Relaxed surfaces of OPtBi (P4/nmm)

Miller indices refer to the conventional cell with roughly a = 3.9 Å, c = 6.5 Å. A slab's termination, or an adsorbate's site, needn't be the most stable one. Unless it was free, the lattice is the bulk crystal's, which may come from another functional.

A (001) slab (8 Bi, 8 O and 8 Pt atoms), relaxed in r2SCAN+rVV10 with the first 12 atoms held:
24
Lattice="5.4476 0 0 0 5.4476 0 0 0 28.9658" pbc="T T F"
Pt 0 1.362 12.151
Pt 2.724 1.362 12.151
Pt 0 4.086 12.151
Pt 2.724 4.086 12.151
Bi 1.362 0 14.483
Bi 4.086 2.724 14.483
O 0 1.362 15.777
O 2.724 1.362 15.777
O 0 4.086 15.777
O 2.724 4.086 15.777
Bi 4.086 0 17.072
Bi 1.362 2.724 17.072
Bi 1.362 0 7.29
O 0.051 1.311 8.379
O 2.673 1.311 8.379
O 0.051 4.136 8.379
O 2.673 4.136 8.379
Bi 4.086 0 9.483
Bi 1.362 2.724 9.483
Pt 0.067 1.295 19.345
Pt 2.657 1.295 19.345
Pt 0.067 4.153 19.345
Pt 2.657 4.153 19.345
Bi 4.086 2.724 21.117

A (001) slab (4 Bi, 4 O and 4 Pt atoms), relaxed in r2SCAN+rVV10 with the first 5 atoms held:
12
Lattice="3.852 0 0 0 3.852 0 0 0 26.6338" pbc="T T F"
O 2.889 0.963 10.856
O 0.963 2.889 10.856
Bi 2.889 2.889 12.151
Pt 2.889 0.963 14.483
Pt 0.963 2.889 14.483
Pt 2.889 0.963 7.35
Pt 0.963 2.889 7.35
Bi 0.963 0.963 9.518
Bi 0.963 0.963 16.534
O 2.889 0.963 18.334
O 0.963 2.889 18.334
Bi 2.889 2.889 19.314
